Relaxed point defects in PbSe (Cmcm)

Each is one defect in a periodic cell, named by the atoms that it adds and removes. Nearby atoms may have rearranged, and its site needn't be the most stable one. Unless it was free, the lattice is the bulk crystal's, which may come from another functional.

One interstitial Sn atom (Pb24Se24Sn, charge +2), loosely relaxed in r2SCAN+rVV10:
49
Lattice="0 -11.9976 0 -6.414 -5.9988 8.8628 -6.414 -5.9988 -8.8628" pbc="T T T"
Se -6.402 -13.299 -7.599
Sn -6.407 -15.75 -6.963
Se -6.418 -10.166 -5.619
Se -8.531 -16.151 -5.529
Pb -6.401 -7.363 -5.536
Se -4.299 -4.108 -5.507
Pb -8.713 -13.291 -5.298
Pb -4.16 -13.245 -5.328
Pb -8.457 -10.255 -3.368
Pb -4.384 -10.267 -3.362
Se -8.539 -19.452 -3.289
Se -6.418 -13.516 -3.268
Se -4.282 -7.474 -3.303
Pb -6.404 -16.329 -3.147
Se -2.297 -10.204 -1.256
Se -10.508 -10.198 -1.219
Se -8.593 -16.222 -1.126
Pb -8.577 -13.386 -1.06
Pb -4.277 -13.438 -1.065
Se -6.416 -10.228 -1.105
Pb -6.407 -7.417 -1.063
Se -4.227 -4.27 -1.131
Pb -10.607 -19.417 -1.043
Pb -2.19 -7.415 -1.024
Pb -6.419 -16.421 1.055
Se -10.709 -13.576 1.118
Se -6.41 -13.606 1.133
Se -2.119 -13.583 1.111
Pb -4.276 -10.365 1.064
Pb -8.532 -10.33 1.095
Se -8.55 -19.522 1.189
Pb -10.612 -16.379 1.151
Se -4.263 -7.556 1.186
Pb -2.218 -4.405 1.189
Se -8.575 -16.301 3.26
Pb -8.505 -13.469 3.336
Pb -4.334 -13.495 3.33
Se -6.393 -10.336 3.297
Se -4.261 -4.348 3.266
Pb -6.402 -7.534 3.359
Pb -6.439 -16.467 5.31
Se -6.4 -13.721 5.503
Pb -8.538 -10.527 5.488
Pb -4.253 -10.519 5.517
Se -8.507 -19.682 5.608
Se -4.344 -7.647 5.662
Se -6.409 -11.048 7.509
Pb -6.488 -8.343 7.692
Pb -6.397 -17.51 8.526

One interstitial Sn atom (Pb24Se24Sn, charge +4), loosely relaxed in r2SCAN+rVV10:
49
Lattice="0 -11.9976 0 -6.414 -5.9988 8.8628 -6.414 -5.9988 -8.8628" pbc="T T T"
Pb -6.515 -16.987 -8.32
Se -6.413 -13.346 -7.774
Sn -6.322 -14.815 -5.754
Se -8.464 -16.216 -5.703
Se -4.33 -4.374 -5.657
Se -6.399 -10.196 -5.597
Pb -6.409 -7.382 -5.475
Se -6.391 -13.626 -3.469
Pb -8.551 -10.304 -3.405
Se -8.578 -19.508 -3.335
Pb -4.422 -10.309 -3.332
Se -4.261 -7.524 -3.319
Pb -6.369 -16.549 -2.929
Se -2.177 -10.373 -1.267
Se -10.691 -10.374 -1.22
Se -6.44 -10.334 -1.166
Pb -10.708 -19.556 -1.147
Se -8.598 -16.272 -1.149
Pb -8.611 -13.455 -1.072
Pb -4.191 -13.515 -1.058
Pb -2.159 -7.554 -1.148
Pb -6.481 -7.539 -1.126
Se -4.194 -4.325 -1.125
Pb -8.59 -10.425 1.035
Pb -4.311 -10.442 0.986
Se -4.338 -7.625 1.044
Se -8.554 -19.618 1.104
Pb -6.413 -16.508 1.066
Pb -10.699 -16.371 1.061
Se -6.417 -13.686 1.089
Se -10.693 -13.567 1.07
Se -2.109 -13.518 1.08
Pb -2.056 -4.344 1.106
Se -8.535 -16.379 3.229
Se -6.408 -10.467 3.222
Se -4.272 -4.39 3.227
Pb -8.508 -13.528 3.305
Pb -4.363 -13.523 3.288
Pb -6.41 -7.678 3.283
Pb -2.718 -7.102 3.305
Pb -10.059 -18.922 3.456
Pb -6.403 -16.537 5.435
Se -6.416 -13.712 5.497
Pb -8.565 -10.518 5.473
Pb -4.227 -10.506 5.48
Se -8.465 -19.694 5.592
Se -4.311 -7.678 5.561
Se -6.408 -10.577 7.6
Pb -6.349 -7.802 7.7

One interstitial Sn atom (Pb24Se24Sn), loosely relaxed in r2SCAN+rVV10:
49
Lattice="0 -11.9976 0 -6.414 -5.9988 8.8628 -6.414 -5.9988 -8.8628" pbc="T T T"
Se -6.165 -13.158 -7.478
Pb -6.424 -17.352 -6.942
Se -6.524 -10.483 -5.587
Se -8.629 -16.161 -5.546
Pb -8.486 -13.354 -5.462
Se -4.235 -4.155 -5.511
Pb -4.234 -13.341 -5.403
Pb -6.308 -7.769 -5.103
Se -8.561 -19.491 -3.261
Pb -6.41 -16.349 -3.255
Pb -4.318 -10.498 -3.322
Pb -8.636 -10.325 -3.288
Se -6.43 -13.55 -3.248
Se -4.143 -7.672 -3.197
Se -2.368 -10.907 -1.343
Se -6.45 -10.275 -1.155
Pb -2.067 -7.166 -1.234
Se -4.276 -4.398 -1.21
Pb -10.538 -19.311 -1.07
Se -8.578 -16.276 -1.148
Pb -4.174 -13.542 -1.053
Se -10.821 -10.174 -1.128
Pb -8.576 -13.454 -1.03
Pb -6.326 -7.466 -0.997
Sn -0.438 -9.318 -0.079
Pb -4.263 -10.432 1.023
Se -8.529 -19.573 1.137
Pb -10.772 -16.364 1.066
Pb -6.4 -16.412 1.061
Se -6.402 -13.606 1.131
Pb -8.616 -10.379 1.107
Se -4.166 -7.633 1.06
Pb -2.104 -4.474 1.079
Se -2.111 -13.671 1.165
Se -10.666 -13.546 1.197
Se -8.555 -16.332 3.243
Se -6.405 -10.379 3.208
Pb -8.495 -13.517 3.318
Pb -4.286 -13.467 3.309
Pb -6.348 -7.578 3.309
Se -4.286 -4.3 3.255
Pb -6.463 -16.478 5.341
Pb -8.543 -10.501 5.444
Se -6.38 -13.657 5.516
Pb -4.284 -10.336 5.522
Se -8.441 -19.744 5.583
Se -4.265 -7.518 5.584
Se -6.42 -10.301 7.708
Pb -6.493 -7.453 7.742

One interstitial Sn atom (Pb24Se24Sn, charge +1, atomic moments summing to 0.6 μB), loosely relaxed in r2SCAN+rVV10:
49
Lattice="0 -11.9976 0 -6.414 -5.9988 8.8628 -6.414 -5.9988 -8.8628" pbc="T T T"
Se -6.269 -13.103 -7.534
Pb -6.376 -17.318 -6.957
Se -6.483 -10.524 -5.607
Se -8.597 -16.191 -5.547
Pb -4.254 -13.37 -5.452
Se -4.223 -4.175 -5.51
Pb -8.5 -13.385 -5.44
Pb -6.381 -7.805 -5.217
Se -8.546 -19.518 -3.274
Pb -6.39 -16.383 -3.263
Pb -4.324 -10.497 -3.346
Pb -8.619 -10.36 -3.3
Se -4.232 -7.671 -3.267
Se -6.409 -13.579 -3.243
Se -2.333 -10.686 -1.326
Pb -2.312 -7.173 -1.196
Se -4.244 -4.396 -1.191
Pb -10.478 -19.293 -1.103
Se -8.554 -16.299 -1.148
Se -6.434 -10.305 -1.149
Se -10.746 -10.186 -1.148
Pb -8.548 -13.476 -1.039
Pb -4.186 -13.539 -1.044
Pb -6.38 -7.502 -1.003
Sn -0.31 -9.296 -0.112
Pb -10.733 -16.363 1.045
Pb -4.256 -10.447 1.05
Se -8.535 -19.596 1.143
Pb -6.389 -16.436 1.075
Se -6.393 -13.627 1.128
Pb -8.576 -10.411 1.101
Se -4.199 -7.637 1.095
Pb -2.103 -4.426 1.095
Se -10.663 -13.551 1.203
Se -2.132 -13.621 1.189
Se -8.555 -16.348 3.246
Se -6.396 -10.372 3.237
Pb -8.5 -13.536 3.339
Pb -6.365 -7.568 3.332
Se -4.276 -4.295 3.27
Pb -4.338 -13.467 3.358
Pb -6.454 -16.486 5.323
Pb -8.479 -10.446 5.457
Pb -4.267 -10.34 5.542
Se -8.477 -19.672 5.58
Se -6.419 -13.673 5.611
Se -4.275 -7.532 5.593
Se -6.424 -10.271 7.709
Pb -6.478 -7.445 7.754

One interstitial Sn atom (Pb24Se24Sn, charge +3, atomic moments summing to 0.6 μB), relaxed in r2SCAN+rVV10:
49
Lattice="0 -11.9976 0 -6.414 -5.9988 8.8628 -6.414 -5.9988 -8.8628" pbc="T T T"
Pb -6.536 -16.646 -8.268
Se -6.484 -13.656 -7.983
Se -4.325 -4.648 -5.66
Se -8.309 -16.096 -5.624
Sn -5.99 -14.656 -5.604
Se -6.435 -10.315 -5.621
Pb -6.419 -7.435 -5.56
Pb -8.564 -10.338 -3.398
Se -8.553 -19.538 -3.346
Pb -4.494 -10.352 -3.313
Se -4.324 -7.578 -3.338
Se -6.453 -13.616 -3.175
Pb -6.476 -16.573 -2.942
Se -2.231 -10.368 -1.309
Pb -10.699 -19.505 -1.172
Se -10.668 -10.335 -1.238
Pb -2.212 -7.542 -1.233
Se -8.621 -16.345 -1.11
Pb -8.593 -13.51 -1.054
Pb -4.241 -13.53 -1.072
Se -6.424 -10.362 -1.121
Pb -6.479 -7.577 -1.128
Se -4.225 -4.35 -1.143
Pb -10.799 -16.382 1.014
Pb -4.243 -10.439 1.036
Pb -2.088 -4.363 1.044
Se -8.565 -19.643 1.139
Pb -6.409 -16.522 1.08
Se -6.427 -13.696 1.109
Se -10.736 -13.615 1.083
Se -2.101 -13.551 1.087
Pb -8.637 -10.443 1.065
Se -4.315 -7.628 1.069
Se -8.52 -16.32 3.218
Se -6.405 -10.446 3.224
Se -4.266 -4.369 3.237
Pb -8.54 -13.489 3.27
Pb -4.332 -13.531 3.271
Pb -6.367 -7.66 3.305
Pb -2.568 -7.197 3.274
Pb -10 -18.772 3.42
Pb -6.396 -16.488 5.426
Pb -8.589 -10.513 5.44
Se -6.417 -13.673 5.49
Pb -4.246 -10.492 5.46
Se -4.266 -7.673 5.534
Se -8.518 -19.71 5.559
Se -6.392 -10.435 7.597
Pb -6.372 -7.631 7.707

One interstitial Sn atom (Pb24Se24Sn, charge +4), relaxed in HSE06:
49
Lattice="0 -11.9976 0 -6.414 -5.9988 8.8628 -6.414 -5.9988 -8.8628" pbc="T T T"
Pb -6.514 -16.952 -8.321
Se -6.413 -13.376 -7.777
Se -8.461 -16.209 -5.698
Sn -6.324 -14.825 -5.738
Se -4.336 -4.372 -5.657
Se -6.399 -10.198 -5.597
Pb -6.413 -7.389 -5.475
Se -6.388 -13.654 -3.468
Pb -8.536 -10.301 -3.401
Se -8.579 -19.518 -3.327
Pb -4.432 -10.305 -3.332
Se -4.255 -7.532 -3.317
Pb -6.379 -16.551 -2.925
Se -2.186 -10.368 -1.276
Pb -10.71 -19.565 -1.153
Se -10.683 -10.369 -1.231
Se -6.437 -10.328 -1.158
Pb -2.165 -7.566 -1.158
Se -8.605 -16.276 -1.143
Pb -8.618 -13.477 -1.062
Pb -4.188 -13.532 -1.05
Pb -6.474 -7.546 -1.146
Se -4.188 -4.324 -1.126
Pb -8.593 -10.413 1.046
Pb -4.311 -10.425 0.998
Se -4.35 -7.626 1.037
Se -8.535 -19.621 1.093
Pb -6.407 -16.488 1.08
Pb -10.717 -16.352 1.066
Se -6.418 -13.682 1.104
Se -10.695 -13.565 1.073
Se -2.108 -13.521 1.081
Pb -2.045 -4.333 1.108
Se -8.548 -16.383 3.221
Se -6.411 -10.467 3.213
Se -4.258 -4.393 3.228
Pb -8.51 -13.544 3.303
Pb -4.359 -13.541 3.289
Pb -6.409 -7.693 3.282
Pb -2.71 -7.115 3.294
Pb -10.055 -18.938 3.436
Pb -6.401 -16.509 5.429
Se -6.416 -13.698 5.499
Pb -8.562 -10.502 5.476
Pb -4.233 -10.491 5.482
Se -8.466 -19.696 5.595
Se -4.311 -7.681 5.563
Se -6.408 -10.553 7.595
Pb -6.352 -7.789 7.694

One interstitial Sn atom (Pb24Se24Sn, charge +3, atomic moments summing to 0.6 μB), relaxed in HSE06:
49
Lattice="0 -11.9976 0 -6.414 -5.9988 8.8628 -6.414 -5.9988 -8.8628" pbc="T T T"
Pb -6.54 -16.636 -8.268
Se -6.481 -13.68 -7.98
Se -4.331 -4.652 -5.662
Se -8.31 -16.076 -5.625
Sn -5.996 -14.672 -5.605
Se -6.429 -10.314 -5.625
Pb -6.42 -7.45 -5.563
Pb -8.552 -10.332 -3.406
Se -8.548 -19.545 -3.343
Pb -4.5 -10.345 -3.311
Se -4.321 -7.579 -3.338
Se -6.449 -13.638 -3.185
Pb -6.479 -16.568 -2.948
Se -2.233 -10.36 -1.306
Pb -10.7 -19.518 -1.185
Se -10.661 -10.331 -1.242
Pb -2.218 -7.554 -1.243
Se -8.629 -16.341 -1.111
Pb -8.592 -13.524 -1.055
Pb -4.249 -13.549 -1.07
Se -6.425 -10.356 -1.116
Pb -6.477 -7.581 -1.142
Se -4.215 -4.352 -1.146
Pb -10.803 -16.37 1.015
Pb -4.252 -10.425 1.039
Se -8.552 -19.646 1.135
Pb -6.404 -16.502 1.081
Se -6.431 -13.689 1.124
Se -10.735 -13.611 1.086
Se -2.1 -13.559 1.087
Pb -8.64 -10.438 1.082
Se -4.321 -7.63 1.068
Pb -2.084 -4.359 1.055
Se -8.526 -16.314 3.211
Se -6.404 -10.441 3.224
Se -4.26 -4.368 3.238
Pb -8.548 -13.495 3.274
Pb -4.328 -13.545 3.273
Pb -6.367 -7.668 3.301
Pb -2.571 -7.21 3.277
Pb -9.983 -18.774 3.418
Pb -6.397 -16.474 5.424
Pb -8.594 -10.502 5.434
Se -6.418 -13.671 5.485
Pb -4.251 -10.475 5.468
Se -4.275 -7.671 5.537
Se -8.508 -19.708 5.569
Se -6.39 -10.422 7.593
Pb -6.373 -7.635 7.726

One interstitial Sn atom (Pb24Se24Sn, charge +2), loosely relaxed in HSE06:
49
Lattice="0 -11.9976 0 -6.414 -5.9988 8.8628 -6.414 -5.9988 -8.8628" pbc="T T T"
Se -6.403 -13.313 -7.601
Sn -6.407 -15.753 -6.986
Se -6.416 -10.17 -5.618
Se -8.517 -16.141 -5.537
Pb -6.403 -7.379 -5.539
Se -4.309 -4.097 -5.511
Pb -8.721 -13.301 -5.298
Pb -4.159 -13.253 -5.33
Pb -4.377 -10.255 -3.361
Pb -8.457 -10.243 -3.368
Se -8.538 -19.451 -3.283
Se -6.418 -13.523 -3.268
Se -4.282 -7.475 -3.297
Pb -6.402 -16.318 -3.134
Se -2.291 -10.204 -1.254
Se -10.507 -10.188 -1.217
Se -8.593 -16.227 -1.128
Pb -4.273 -13.456 -1.063
Pb -8.584 -13.409 -1.059
Se -6.416 -10.229 -1.109
Pb -6.407 -7.43 -1.064
Se -4.227 -4.273 -1.131
Pb -10.612 -19.417 -1.045
Pb -2.19 -7.425 -1.032
Pb -6.416 -16.401 1.059
Se -10.71 -13.58 1.123
Se -6.411 -13.604 1.137
Se -2.114 -13.594 1.11
Pb -8.53 -10.312 1.093
Pb -4.275 -10.344 1.062
Se -8.552 -19.522 1.187
Pb -10.607 -16.364 1.159
Se -4.264 -7.556 1.188
Pb -2.221 -4.398 1.196
Se -8.57 -16.305 3.259
Pb -8.509 -13.489 3.336
Pb -4.329 -13.516 3.329
Se -6.394 -10.332 3.29
Se -4.266 -4.356 3.266
Pb -6.404 -7.546 3.35
Pb -6.439 -16.445 5.308
Se -6.398 -13.709 5.508
Pb -8.545 -10.521 5.49
Pb -4.25 -10.507 5.519
Se -8.503 -19.699 5.611
Se -4.353 -7.658 5.666
Se -6.415 -11.033 7.505
Pb -6.494 -8.317 7.695
Pb -6.389 -17.517 8.535

One interstitial Sn atom (Pb24Se24Sn, charge +1, atomic moments summing to 0.6 μB), relaxed in HSE06:
49
Lattice="0 -11.9976 0 -6.414 -5.9988 8.8628 -6.414 -5.9988 -8.8628" pbc="T T T"
Se -6.276 -13.095 -7.541
Pb -6.376 -17.332 -6.943
Se -8.598 -16.184 -5.554
Se -6.485 -10.54 -5.619
Pb -4.261 -13.373 -5.454
Se -4.218 -4.162 -5.504
Pb -8.5 -13.394 -5.444
Pb -6.385 -7.825 -5.224
Se -8.534 -19.523 -3.274
Pb -6.39 -16.363 -3.251
Pb -4.316 -10.491 -3.341
Pb -8.618 -10.35 -3.303
Se -4.25 -7.678 -3.28
Se -6.409 -13.575 -3.239
Se -2.319 -10.663 -1.317
Se -8.558 -16.306 -1.152
Se -6.435 -10.304 -1.154
Se -10.751 -10.17 -1.155
Pb -2.325 -7.196 -1.207
Se -4.245 -4.392 -1.192
Pb -10.474 -19.304 -1.109
Pb -8.554 -13.496 -1.039
Pb -4.18 -13.548 -1.044
Pb -6.379 -7.518 -1.002
Sn -0.287 -9.304 -0.09
Pb -10.726 -16.363 1.046
Pb -4.256 -10.434 1.048
Se -8.534 -19.595 1.146
Pb -6.39 -16.42 1.075
Se -6.392 -13.626 1.13
Pb -8.577 -10.391 1.102
Se -4.204 -7.639 1.097
Pb -2.108 -4.424 1.091
Se -10.667 -13.56 1.206
Se -2.126 -13.629 1.18
Se -8.55 -16.346 3.245
Se -6.397 -10.366 3.234
Pb -8.502 -13.547 3.332
Pb -6.368 -7.576 3.338
Se -4.282 -4.297 3.27
Pb -4.334 -13.482 3.353
Pb -6.454 -16.467 5.326
Pb -8.475 -10.431 5.469
Pb -4.269 -10.325 5.542
Se -8.478 -19.665 5.586
Se -6.421 -13.674 5.619
Se -4.279 -7.531 5.595
Se -6.424 -10.271 7.709
Pb -6.476 -7.45 7.752

One interstitial Sn atom (Pb24Se24Sn), loosely relaxed in HSE06:
49
Lattice="0 -11.9976 0 -6.414 -5.9988 8.8628 -6.414 -5.9988 -8.8628" pbc="T T T"
Se -6.177 -13.155 -7.481
Pb -6.427 -17.35 -6.947
Se -8.63 -16.154 -5.554
Se -6.521 -10.488 -5.588
Pb -8.479 -13.363 -5.464
Se -4.23 -4.149 -5.509
Pb -4.244 -13.348 -5.411
Pb -6.314 -7.78 -5.109
Se -8.555 -19.495 -3.257
Pb -4.305 -10.499 -3.313
Pb -8.636 -10.315 -3.289
Pb -6.411 -16.333 -3.244
Se -6.43 -13.549 -3.247
Se -4.155 -7.68 -3.207
Se -2.357 -10.903 -1.338
Se -8.582 -16.282 -1.152
Se -6.449 -10.273 -1.159
Pb -2.074 -7.156 -1.247
Se -4.276 -4.397 -1.212
Pb -10.533 -19.322 -1.068
Pb -4.17 -13.547 -1.053
Se -10.829 -10.159 -1.131
Pb -8.578 -13.476 -1.03
Pb -6.32 -7.483 -0.994
Sn -0.431 -9.32 -0.066
Pb -4.258 -10.423 1.016
Se -8.528 -19.574 1.141
Pb -10.771 -16.364 1.068
Pb -6.402 -16.397 1.061
Se -6.4 -13.606 1.133
Pb -8.613 -10.364 1.108
Se -4.168 -7.637 1.064
Pb -2.101 -4.464 1.087
Se -2.112 -13.67 1.156
Se -10.668 -13.553 1.201
Se -8.551 -16.329 3.243
Se -6.404 -10.378 3.2
Pb -8.495 -13.529 3.31
Pb -4.281 -13.483 3.304
Pb -6.349 -7.591 3.315
Se -4.293 -4.303 3.257
Pb -6.466 -16.465 5.347
Pb -8.535 -10.484 5.446
Se -6.383 -13.66 5.526
Pb -4.284 -10.323 5.526
Se -8.445 -19.739 5.588
Se -4.267 -7.52 5.589
Se -6.423 -10.302 7.707
Pb -6.496 -7.458 7.74
